Relaxed surfaces of RuHf16Zn15O48 (P1)

Miller indices refer to the conventional cell with roughly a = 9.4 Å, b = 9.4 Å, c = 11.4 Å, alpha = 85.3°, beta = 69.9°, gamma = 96.2°. A slab's termination, or an adsorbate's site, needn't be the most stable one. Unless it was free, the lattice is the bulk crystal's, which may come from another functional.

A (101) slab (32 Hf, 96 O, 2 Ru and 30 Zn atoms), relaxed in r2SCAN with the first 76 atoms held:
160
Lattice="9.3937 0 0 1.9574 11.8487 0 0 0 31.614" pbc="T T F"
Hf 4.757 5.414 11.946
O 4.496 9.058 11.98
Zn 9.874 9.699 11.998
O 10.414 6.305 12.193
Hf 6.552 8.82 12.431
O 2.339 11.151 12.472
Zn 9.584 1.258 12.618
O 8.552 8.356 12.624
O 7.716 1.903 12.725
Hf 6.317 0.428 12.935
O 5.993 4.048 12.899
O 6.716 10.825 12.859
O 2.568 1.322 13.291
Hf 8.063 3.891 13.442
O 3.94 6.308 13.539
O 0.644 3.347 13.62
Zn 3.69 8.255 13.608
O 1.769 8.74 13.775
O 8.192 5.866 13.886
Hf 9.839 7.176 13.992
O 9.414 10.925 14.015
Zn 5.41 11.618 14.145
O 6.079 8.297 14.351
O 5.374 1.26 14.546
Hf 2.079 10.719 14.538
Zn 5.285 3.243 14.602
O 4.07 10.25 14.708
O 0.285 0.882 14.901
O 3.4 3.738 14.907
Hf 1.92 2.387 14.985
Zn 6.91 6.687 15.141
O 1.517 6.008 15.214
Zn 8.333 9.903 15.223
O 7.435 3.326 15.319
Hf 3.564 5.716 15.504
O 8.773 8.083 15.573
O 5.599 5.344 15.76
O 3.774 7.757 15.924
O 6.701 10.691 15.854
O 3.031 1.01 16.082
Zn 8.409 1.808 16.115
Hf 5.285 9.187 16.117
O 10.988 10.095 16.429
Hf 5.103 0.83 16.602
O 0.837 3.114 16.595
O 7.114 0.456 16.787
Zn 10.116 5.112 16.769
O 5.256 2.816 17.025
O 8.239 5.72 16.953
Hf 6.792 4.288 17.134
O 6.459 7.904 17.185
Zn 2.487 8.501 17.18
O 3.016 5.201 17.463
Zn 2.317 0.157 17.702
Hf 8.525 7.699 17.664
O 4.289 10.022 17.691
O 10.512 7.305 17.905
Hf 10.126 11.059 18.002
O 0.41 0.668 18.071
O 8.599 9.713 18.114
O 7.973 2.938 18.158
Zn 3.948 3.641 18.251
O 4.486 0.233 18.469
Hf 0.633 2.706 18.687
O 5.796 5.11 18.724
Zn 5.635 7.087 18.792
O 2.624 2.315 18.877
O 10.153 4.73 19.045
O 3.729 7.646 18.985
Hf 2.339 6.157 19.228
Zn 7.259 10.511 19.34
O 1.933 9.876 19.398
O 7.946 7.094 19.54
O 7.41 0.237 19.766
Zn 7.105 2.219 19.787
Hf 4.012 9.607 19.772
O 3.086 0.732 7.176
O 5.613 3.229 7.382
Hf 4.486 1.708 8.009
O 4.303 5.682 7.977
O 0.575 2.209 8.082
Zn 1.512 0.582 8.166
Zn 9.561 5.983 8.228
O 8.23 4.697 8.267
Hf 6.137 4.915 8.273
O 6.538 7.171 8.259
O 1.505 7.281 8.327
Zn 1.767 9.241 8.544
O 9.213 9.844 8.471
Zn 4.495 7.454 8.732
O 5.593 0.263 8.829
Hf 7.817 8.476 9.049
O 3.744 9.156 9.045
Zn 3.267 4.59 9.175
O 2.115 11.324 9.156
O 3.478 2.64 9.417
Hf 9.513 11.797 9.37
Hf 9.217 3.22 9.451
O 7.638 1.951 9.741
O 1.353 4.864 9.678
O 8.881 7.155 9.998
O 5.743 4.471 10.151
Hf 1.711 6.929 10.41
O 6.859 9.459 10.404
O 2.748 0 10.535
O 3.624 6.415 10.501
Zn 6.603 11.414 10.471
O 1.74 8.927 10.768
Hf 3.446 10.253 10.777
O 0.949 2.221 11.041
Zn 6.404 2.837 11.042
O 9.054 11.291 11.188
Hf 2.995 2.011 11.382
O 8.436 4.338 11.407
O 5.059 1.411 11.546
Zn 8.061 6.265 11.545
Ru 1.126 4.198 11.712
O 3.273 3.965 11.837
O 6.253 6.857 11.791
O 5.22 2.673 20.006
O 5.986 9.141 19.98
Ru 0.087 0.062 20.103
Zn 8.652 5.374 20.091
Hf 3.755 1.215 20.237
O 4.181 11.623 20.172
O 3.431 4.869 20.352
Zn 10.093 8.855 20.406
O 9.38 2.138 20.585
Hf 5.485 4.574 20.771
O 1.26 7.054 20.798
O 7.54 4.165 21.032
O 5.653 6.622 20.988
O 6.893 11.748 21.139
O 8.523 9.512 21.16
Hf 7.122 8.026 21.407
O 3.502 8.949 21.639
O 3 2.237 21.853
O 10.835 11.092 22.027
Hf 8.695 11.543 22.03
Zn 2.72 4.235 22.127
O 7.179 1.613 22.43
O 10.139 4.585 22.414
Zn 4.388 7.196 22.454
Hf 8.912 2.861 22.584
O 8.31 6.74 22.553
O 5.357 4.456 22.749
Hf 10.441 6.657 22.728
O 2.944 6.069 22.951
O 5.909 8.406 22.974
Hf 2.652 9.974 23.026
Zn 7.186 5.259 23.081
Zn 6.15 10.212 23.545
Hf 2.702 1.28 23.562
O 1.535 8.463 23.572
O 7.833 10.943 23.639
O 0.875 1.953 23.733
Zn 5.898 2.725 23.691
O 4.356 11.063 23.653
O 7.705 3.682 23.965
O 4.26 1.998 24.377

A (101) slab (32 Hf, 96 O, 2 Ru and 30 Zn atoms), relaxed in r2SCAN with the first 79 atoms held:
160
Lattice="9.3937 0 0 1.9574 11.8487 0 0 0 31.5998" pbc="T T F"
O 1.306 5.071 11.77
O 4.421 7.927 11.776
Hf 2.941 6.576 11.854
Zn 7.93 10.876 12.01
Zn 7.396 2.242 12.092
O 2.538 10.197 12.083
O 8.456 7.514 12.188
O 7.836 0.423 12.442
Hf 4.585 9.904 12.373
O 6.619 9.532 12.629
O 5.764 3.031 12.723
O 2.837 0.097 12.793
Hf 4.348 1.527 12.986
O 4.052 5.199 12.951
Zn 9.43 5.996 12.984
O 0.657 2.435 13.298
Hf 6.123 5.019 13.471
O 1.857 7.302 13.464
Zn 1.743 9.301 13.638
O 8.135 4.644 13.656
O 9.259 9.908 13.822
O 6.277 7.005 13.894
Zn 1.55 0.841 14.049
Hf 7.812 8.477 14.003
O 5.522 0.243 14.054
O 4.037 9.39 14.332
Hf 7.588 0.039 14.533
O 3.352 2.362 14.56
Zn 3.337 4.346 14.571
O 2.139 11.494 14.774
Hf 9.189 3.399 14.871
O 1.43 4.856 14.94
O 7.662 2.053 14.982
O 8.993 7.126 15.027
Zn 4.969 7.83 15.12
O 5.507 4.422 15.338
Hf 1.654 6.895 15.556
O 6.816 9.299 15.593
O 3.645 6.504 15.746
Zn 6.656 11.276 15.661
O 1.78 8.919 15.914
O 4.75 11.835 15.854
Hf 3.36 10.345 16.097
Zn 6.322 2.851 16.209
O 0.996 2.216 16.267
O 8.967 11.283 16.409
Hf 3.075 1.947 16.641
O 8.43 4.426 16.635
Zn 8.126 6.407 16.656
O 5.068 1.451 16.798
O 3.254 3.97 16.94
O 6.234 6.861 16.906
Ru 1.136 4.226 16.954
Hf 4.757 5.414 17.169
O 4.496 9.058 17.203
Zn 9.874 9.699 17.221
O 10.414 6.305 17.416
Hf 6.552 8.82 17.654
O 2.339 11.151 17.694
Zn 9.584 1.258 17.841
O 8.552 8.356 17.847
O 7.716 1.903 17.948
O 5.993 4.048 18.122
O 6.716 10.825 18.082
Hf 6.317 0.428 18.158
O 2.568 1.322 18.514
Hf 8.063 3.891 18.665
O 0.644 3.347 18.843
O 3.94 6.308 18.762
Zn 3.69 8.255 18.831
O 1.769 8.74 18.998
O 8.192 5.866 19.109
Hf 9.839 7.176 19.215
O 9.414 10.925 19.238
Zn 5.41 11.618 19.368
O 6.079 8.297 19.573
O 5.374 1.26 19.768
Zn 5.285 3.243 19.825
Hf 2.079 10.719 19.761
O 1.083 1.953 7.138
O 3.615 4.468 7.361
Hf 2.518 2.898 7.952
Zn 8.859 1.845 8.065
O 7.969 3.48 8.091
O 2.158 6.726 8.053
O 4.37 8.33 8.129
Ru 2.011 8.629 8.065
Zn 7.691 7.145 8.187
O 6.216 5.939 8.315
Hf 4.15 6.146 8.271
O 9.151 8.524 8.254
O 7.112 10.964 8.444
Zn 9.092 10.485 8.523
O 3.605 1.447 8.8
O 7.54 0.602 9.019
Hf 5.697 9.596 8.966
O 1.866 10.284 9.073
Hf 5.55 1.112 9.331
O 1.542 3.727 9.422
Zn 1.219 5.656 9.395
Hf 7.307 4.464 9.551
O 8.708 6.116 9.587
O 5.735 3.067 9.763
O 6.904 8.336 9.852
O 3.74 5.61 10.131
Hf 9.184 8.093 10.367
O 4.848 10.583 10.396
Zn 2.715 0.732 10.485
O 0.797 1.093 10.573
O 1.587 7.474 10.685
O 9.17 10.103 10.739
Hf 10.934 11.325 10.762
O 8.441 3.349 10.954
Zn 4.525 3.995 11.061
O 5.171 0.611 11.181
Hf 1.029 3.109 11.36
O 6.344 5.363 11.413
Zn 6.287 7.29 11.451
O 3.127 2.551 11.558
O 0.222 0.861 20.007
O 4.055 10.156 19.968
O 3.408 3.688 20.107
Zn 6.684 6.55 20.083
Hf 1.918 2.334 20.195
Zn 8.171 9.902 20.23
O 1.488 6.061 20.456
O 7.383 3.417 20.609
Hf 3.465 5.621 20.689
O 8.794 8.173 20.787
Zn 8.249 1.766 21.049
O 5.594 5.397 21.12
O 3 0.946 21.16
O 6.72 10.66 21.165
O 3.934 7.58 21.445
Hf 5.278 9.251 21.465
O 10.969 10.182 21.671
O 0.671 2.739 21.789
Hf 4.878 0.86 21.986
O 7.093 0.558 22.13
O 5.269 2.804 22.426
Zn 1.027 5.633 22.462
Hf 6.887 4.205 22.647
O 2.922 5.201 22.579
O 8.383 5.785 22.608
O 6.486 7.998 22.577
Zn 2.557 8.526 22.559
Hf 8.565 7.881 22.732
Zn 5.155 6.587 22.882
O 4.056 9.756 22.97
O 10.504 7.497 23.139
Hf 10.105 11.122 23.115
O 4.047 0.307 23.629
Zn 3.853 3.798 23.589
O 8.9 9.704 23.613
Zn 4.269 11.563 23.556
Hf 0.568 2.393 23.696
O 0.422 0.344 23.84
O 8.14 3.159 23.795
O 5.543 5.04 23.876
O 2.219 3.082 24.325

A (111) slab (32 Hf, 96 O, 2 Ru and 30 Zn atoms), relaxed in r2SCAN with the first 62 atoms held:
160
Lattice="12.0093 0 0 -5.8301 12.72 0 0 0 27.8161" pbc="T T F"
Zn 4.831 8.707 11.735
O 2.349 11.301 11.725
Hf 9.452 2.093 11.846
O -1.526 5.627 11.842
O 2.877 8.445 11.948
O -0.588 2.531 12.053
Zn 0.014 4.41 12.081
O 3.929 5.526 12.054
Ru 4.355 11.895 12.118
O -5.623 12.54 12.169
Hf -1.255 10.43 12.258
O 4.603 2.328 12.401
Zn 7.102 0.096 12.492
Hf 5.95 5.995 12.639
O 7.011 9.515 12.589
Zn 3.418 3.8 12.721
O -0.626 12.337 12.715
O 7.934 6.402 12.844
Zn -3.475 8.282 12.833
O 0.441 9.419 12.816
O 8.792 3.724 12.915
Hf 0.974 1.536 13.06
O 1.14 6.238 13.2
O 9.237 0.674 13.318
Hf 2.422 9.967 13.383
O 1.695 3.48 13.465
O 4.447 10.279 13.508
O 2.732 0.601 13.587
O 5.26 7.606 13.711
Hf -2.373 5.512 13.764
Zn 0.2 7.806 13.965
O -2.34 10.153 13.966
O 5.908 4.573 14.121
Hf 4.736 1.115 14.151
O -1.724 7.398 14.229
O 6.747 1.479 14.316
Zn 7.453 3.334 14.309
O -0.724 4.493 14.412
Hf 6.117 9.489 14.499
O 1.723 11.497 14.533
O -0.004 1.398 14.801
O 2.258 8.526 14.846
Zn -3.263 11.723 14.758
Hf 1.275 4.99 14.921
O 3.275 5.477 15.093
Zn 3.843 7.378 15.064
O 7.785 8.394 15.103
O -5.144 11.252 15.076
Hf 8.498 0.502 15.277
O 4.04 2.641 15.33
O 8.497 5.14 15.446
Zn -1.017 2.9 15.555
O -1.233 12.407 15.62
O 9.039 2.455 15.711
Hf -2.24 8.89 15.664
Hf 4.851 4.434 15.854
O -0.234 9.295 15.879
Zn 0.335 11.209 15.917
O 0.584 6.578 16.026
O 4.243 12.236 16.033
Zn 7.646 6.767 16.189
O 4.971 9.026 16.165
O 2.113 7.163 7.208
O -1.642 11.24 7.933
O 5.44 8.867 8.059
O 1.035 4.22 8.169
Hf 3.604 7.79 8.213
O 5.368 6.405 8.342
Zn 5.939 10.627 8.325
O 4.433 11.863 8.291
Zn 0.968 6.186 8.375
Hf -0.943 3.678 8.5
Zn -2.529 9.829 8.802
O 1.672 12.385 8.835
O -1.047 5.538 8.869
O -1.233 8.404 8.876
O 6.908 2.957 8.973
O 2.521 9.404 9.048
Hf -0.32 12.002 9.057
O 0.129 2.188 9.19
Hf 6.75 7.592 9.217
Zn 8.086 1.467 9.307
O -5.008 11.902 9.289
Zn 11.41 0.455 9.372
O 8.389 6.395 9.542
Zn 0.581 8.969 9.54
O -4.249 9.353 9.564
Hf 1.973 3.167 9.715
O 9.512 3.166 9.742
O 3.953 3.484 9.652
O 3.161 6.602 9.705
Hf 3.198 11.215 9.687
Zn 7.926 4.507 9.782
Zn 4.668 5.301 9.767
O 4.81 0.861 9.968
Hf -1.679 7.005 10.263
O 0.548 7.156 10.326
O -0.194 10.615 10.403
O 9.771 0.516 10.506
Hf 5.671 2.659 10.551
O 4.997 10.416 10.731
O 1.531 4.604 10.922
O 6.264 4.603 11.04
O 5.908 7.344 10.962
Hf -4.854 10.962 11.057
O 2.041 1.83 11.222
O 7.384 1.675 11.33
O -2.892 11.378 11.335
Zn 3.459 0.538 11.368
Hf 2.185 6.643 11.469
O -2.049 8.58 11.565
Zn 2.342 2.056 15.86
Hf -5.792 12.693 16.313
O 1.198 3.502 16.441
Zn 3.742 10.432 16.522
O 2.068 0.356 16.625
O 5.795 6.319 16.736
Hf 1.375 8.364 16.815
O 7.283 0.179 16.935
O 6.55 3.599 16.852
O -2.824 10.373 16.907
Hf 8.481 3.962 17.236
O -2.504 7.394 17.183
O 3.113 7.456 17.415
O 2.086 10.205 17.44
O -1.33 4.347 17.643
Hf -2.047 12.222 17.634
O -0.497 1.561 17.739
Zn -0.477 6.203 17.691
O 3.78 4.307 17.763
O 6.109 11.351 17.906
Hf 5.012 7.845 18.139
O 4.379 1.324 18.204
Hf 0.427 3.424 18.254
Ru 5.742 4.942 18.328
Zn -4.241 10.333 18.256
O 0.208 7.92 18.391
O 7.072 8.495 18.423
O -0.461 11.072 18.403
Zn 9.79 1.261 18.492
O 7.863 5.458 18.574
Hf 1.423 11.941 18.603
Zn 2.774 5.977 18.699
O 8.591 2.633 18.77
O 1.084 5.168 18.844
Hf 8.563 7.34 18.897
Zn -0.939 9.303 19.035
O 3.467 12.211 19.033
Hf 3.868 2.886 19.114
O -3.303 11.845 19.144
O 1.848 2.363 19.447
O 4.583 6.342 19.399
O 4.639 9.314 19.439
Hf 5.066 11.218 19.559
Zn 6.946 2.222 19.686
Zn 1.379 0.489 19.844
O 5.56 3.47 19.943
O 6.82 0.419 20.021
O -2.28 8.407 19.966
O 6.147 12.339 20.688

A (011) slab (32 Hf, 96 O, 2 Ru and 30 Zn atoms), relaxed in r2SCAN with the first 78 atoms held:
160
Lattice="9.4006 0 0 4.4721 13.2548 0 0 0 30.5125" pbc="T T F"
O 5.67 11.995 11.707
Zn 2.527 0.197 11.839
O 6.763 2.715 11.861
O 1.639 1.95 12.012
O 2.324 5.005 12.131
Hf 6.929 10.329 12.133
O 7.499 5.523 12.153
Ru 9.601 5.212 12.305
O 8.063 8.64 12.304
Zn 10.204 11.297 12.293
O 2.725 7.76 12.536
Hf 10.128 8.159 12.6
Zn 4.08 9.187 12.761
O 8.322 11.664 12.796
O 4.424 1.167 13.041
O 12.549 10.943 12.957
O 8.769 0.692 13.102
Hf 3.826 6.073 13.139
O 5.051 4.402 13.2
Zn 7.191 7.153 13.286
O 9.098 3.459 13.409
Hf 7.114 3.956 13.561
O 5.293 7.432 13.716
O 9.473 6.673 13.855
O 5.871 10.136 13.916
Hf 0.97 1.928 14.011
O 10.272 9.672 13.99
O 2.087 0.142 14.165
Zn 4.327 2.796 14.166
O 10.614 12.449 14.392
Hf 8.615 12.908 14.502
Zn 7.471 0.671 14.605
Zn 5.485 11.886 14.601
O 2.46 3.071 14.704
O 6.516 2.419 14.795
Hf 11.801 10.772 14.944
O 7.24 5.38 15.014
O 2.994 5.976 14.962
O 3.563 9.107 15.169
O 7.604 8.163 15.313
Hf 5.612 8.648 15.453
Zn 8.989 9.558 15.48
O 13.239 12.134 15.55
O 8.109 11.319 15.721
O 9.337 1.621 15.767
Hf 8.87 6.428 15.847
O 4.317 1.061 15.968
Zn 2.739 7.562 16.106
O 9.976 4.798 16.197
O 4.655 3.892 16.273
Hf 2.626 4.424 16.285
Zn 5.95 5.373 16.509
O 10.19 7.897 16.479
O 5.085 7.136 16.712
O 10.805 10.574 16.718
Hf 5.871 2.248 16.824
O 5.724 10.073 16.928
O 7.043 0.56 16.97
Zn 9.196 3.18 16.994
O 6.183 12.968 17.224
Hf 9.1 0.106 17.265
Zn 2.991 1.207 17.4
O 7.305 3.553 17.469
O 2.067 2.906 17.616
Hf 7.244 11.265 17.566
O 7.831 6.314 17.651
O 2.798 5.84 17.805
Zn 10.794 12.202 17.844
O 3.106 8.57 18.104
O 8.437 9.519 18.088
Hf 10.519 9.089 18.234
Zn 4.384 10.043 18.398
O 8.882 12.443 18.415
O 12.98 11.854 18.524
O 4.841 2.044 18.586
O 9.244 1.594 18.671
Hf 4.36 6.927 18.703
Zn 7.605 7.857 18.841
O 5.292 2.921 7.129
O 4.255 0.176 7.548
O 7.878 0.613 7.57
O 9.017 2.832 7.777
Zn 3.817 2.031 7.914
Zn 10.676 13.059 8.015
Hf 6.92 2.647 8.074
Zn 10.264 4.159 8.177
Hf 9.687 0.944 8.428
O 9.261 5.813 8.356
O 5.977 12.514 8.422
O 5.757 9.142 8.521
O 9.969 11.399 8.709
O 2.034 2.202 8.819
O 9.659 8.573 8.808
Hf 8.006 12.225 8.95
Zn 10.86 6.836 9.139
Zn 7.752 8.852 9.082
Zn 5.153 10.838 9.062
O 2.264 4.966 9.228
O 2.967 8.188 9.277
O 6.142 1.401 9.358
O 6.826 4.216 9.392
Hf 11.057 9.838 9.426
O 6.875 7.15 9.651
Hf 8.1 5.666 9.89
Hf 4.917 7.878 9.901
O 12.797 11.13 9.877
O 7.537 10.564 10.112
O 9.023 0.783 10.245
O 3.824 0.174 10.435
Hf 2.293 3.498 10.625
O 4.195 2.991 10.706
O 9.476 3.966 10.77
Zn 5.422 4.472 10.799
O 4.699 6.218 11.116
O 9.721 6.698 11.078
Hf 5.434 1.294 11.227
O 5.316 9.172 11.313
O 10.48 9.708 11.268
Zn 8.68 2.22 11.511
Hf 13.053 12.376 11.523
O 11.037 12.882 11.543
O 5.477 5.279 18.63
Zn 10.51 5.872 18.672
O 9.484 4.347 19.037
Hf 7.483 4.836 19.142
Zn 4.506 3.754 19.42
O 5.793 8.323 19.37
O 10.162 7.55 19.547
Hf 1.34 2.738 19.631
O 6.449 11.144 19.639
O 10.698 10.612 19.669
Ru 8.55 10.846 19.796
O 2.595 1.159 19.872
O 6.717 0.128 20.3
Hf 4.647 0.59 20.252
O 2.771 4.119 20.313
O 7.908 6.396 20.377
Hf 12.374 11.672 20.408
Zn 8.331 1.244 20.541
O 6.341 3.866 20.557
O 3.784 6.706 20.602
O 4.041 9.974 20.674
Zn 6.298 12.852 20.783
Hf 6.216 9.509 20.892
O 8.205 9.09 21.064
O 4.417 12.817 21.149
O 9.494 2.575 21.233
O 8.231 12.333 21.224
Hf 9.361 7.314 21.469
O 4.864 1.812 21.787
Hf 2.685 5.537 21.784
Zn 3.609 8.374 21.808
O 10.02 5.38 22
O 11.307 7.559 22.194
Hf 5.611 3.522 22.351
Zn 8.813 3.951 22.4
O 5.459 8.599 22.491
O 4.096 4.76 22.867
Zn 7.024 7.513 23.18
O 7.264 3.548 23.307

A (102) slab (32 Hf, 96 O, 2 Ru and 30 Zn atoms), relaxed in r2SCAN with the first 62 atoms held:
160
Lattice="9.3937 0 0 2.978 18.0827 0 0 0 25.9334" pbc="T T F"
Hf 3.961 7.166 11.098
Hf 5.401 16.123 11.128
Zn 7.326 8.102 11.154
Zn 8.697 17.149 11.172
O 5.072 5.438 11.434
O 6.537 14.47 11.515
O 4.372 2.179 11.551
O 5.981 11.311 11.627
O 6.791 17.556 11.601
O 5.441 8.4 11.653
O 10.233 10.758 11.73
O 8.683 1.709 11.783
O 9.155 4.62 11.803
Hf 7.144 5.037 11.813
Zn 1.057 6.13 11.832
O 9.476 7.844 11.828
O 10.593 13.55 11.761
Hf 8.593 14.05 11.804
Zn 2.522 15.03 11.827
O 11.008 16.81 11.838
Hf 0.816 2.954 12.306
Hf 2.487 11.872 12.43
Zn 4.358 3.932 12.477
Zn 5.731 13.006 12.588
O 2.878 7.066 12.861
O 4.381 16.1 12.918
O 2.017 1.26 12.998
O 2.451 4.215 13.04
O 3.559 10.271 12.974
O 3.81 13.359 12.96
O 6.089 0.337 13.115
O 7.297 6.604 13.105
Hf 5.605 9.878 13.096
O 8.758 15.632 13.111
Hf 4.095 0.849 13.205
Zn 7.343 1.85 13.239
O 6.528 3.646 13.193
O 7.64 9.43 13.151
Zn 8.951 10.907 13.222
O 8.12 12.7 13.265
Hf 10.316 16.883 13.849
Hf 8.833 7.859 13.882
Zn 2.764 8.758 13.939
Zn 4.189 17.766 13.951
O 10.014 6.188 14.166
O 11.455 15.186 14.182
O 8.737 0.206 14.343
O 9.451 3.05 14.345
O 10.814 11.946 14.251
O 4.275 2.505 14.405
O 10.28 9.212 14.383
O 5.815 11.495 14.412
Ru 2.157 2.726 14.535
O 4.665 5.304 14.516
Hf 2.674 5.738 14.529
O 6.111 14.267 14.484
Zn 5.989 6.769 14.574
O 5.058 8.517 14.595
Hf 4.12 14.762 14.551
Zn 7.452 15.741 14.617
O 6.567 17.513 14.577
Zn 10.374 13.721 14.781
O 5.007 17.662 6.988
O 3.505 8.81 7.185
O 7.136 7.81 7.5
O 8.614 16.897 7.474
O 3.542 11.765 7.685
O 7.185 4.831 7.78
O 8.579 14.014 7.781
Zn 0.526 0.003 7.941
O 6.236 2.018 7.856
Zn 8.345 9.361 7.945
O 7.84 11.127 7.945
Hf 6.677 17.394 7.914
Zn 6.888 0.265 7.959
Zn 2.031 8.167 8.034
Hf 5.262 8.366 8.001
O 10.018 5.056 8.278
Zn 7.844 3.07 8.375
Hf 8.38 6.261 8.382
Hf 9.831 15.387 8.444
O 9.668 7.959 8.452
Zn 9.404 12.3 8.488
O 11.207 13.924 8.472
O 11.246 17.035 8.563
O 8.921 1.493 8.75
O 10.601 10.592 8.849
O 4.062 3.842 8.874
Ru 3.232 10.416 8.851
Zn 7.044 14.187 8.929
O 3.793 0.913 9.024
Zn 5.62 5.055 9.002
O 5.598 12.91 9.024
O 4.772 6.866 9.111
O 5.223 9.942 9.139
Hf 3.572 13.282 9.209
O 6.251 15.98 9.165
Hf 2.176 4.307 9.278
Hf 5.32 2.209 9.649
Hf 6.761 11.371 9.744
O 2.64 8.608 10.1
O 8.028 9.574 10.101
O 6.506 0.558 10.169
O 6.682 3.666 10.202
O 7.615 6.379 10.191
O 8.211 12.713 10.205
O 9.015 15.483 10.225
Hf 10.062 9.344 10.448
O 3.155 11.796 10.419
O 3.857 14.898 10.386
O 4.175 17.795 10.382
Hf 8.581 0.193 10.466
O 1.696 2.838 10.472
O 2.393 5.799 10.466
Zn 2.616 1.06 10.581
Zn 8.807 4.783 14.548
Hf 7.267 12.707 15.29
Hf 5.684 3.623 15.371
O 7.011 2.063 15.519
O 8.54 11.15 15.635
O 9.301 16.806 15.586
O 7.319 5.05 15.698
O 2.848 7.336 15.672
O 7.761 7.737 15.678
O 4.344 16.387 15.677
O 8.743 14.206 15.844
O 1.71 1.099 15.892
O 2.074 4.372 15.918
Hf 10.593 10.675 16.026
O 3.232 13.646 16.017
Hf 9.106 1.602 16.061
O 3.216 10.169 16.197
Zn 4.943 11.177 16.246
Zn 6.31 0.627 16.658
Zn 7.729 9.721 16.737
Hf 5.752 17.451 16.74
Hf 4.262 8.415 16.79
O 6.108 12.6 16.918
Hf 7.487 6.42 17.056
O 5.897 9.603 17.138
O 5.196 3.851 17.179
O 9.621 9.327 17.229
O 6.7 15.5 17.173
Hf 8.691 15.854 17.166
O 8.174 0.309 17.253
O 9.397 3.034 17.442
O 7.832 17.755 17.438
O 5.569 6.714 17.467
O 10.791 12.123 17.464
Hf 1.186 4.559 17.661
Hf 2.389 13.729 17.693
O 9.396 6.239 17.782
Zn 1.324 7.901 17.791
Zn 5.28 14.134 17.8
Zn 12.166 16.899 17.838
O 10.682 15.411 17.903
Zn 4.291 5.257 18.046
O 4.533 17.34 18.213
O 3.09 8.003 18.282
O 2.678 4.771 18.811
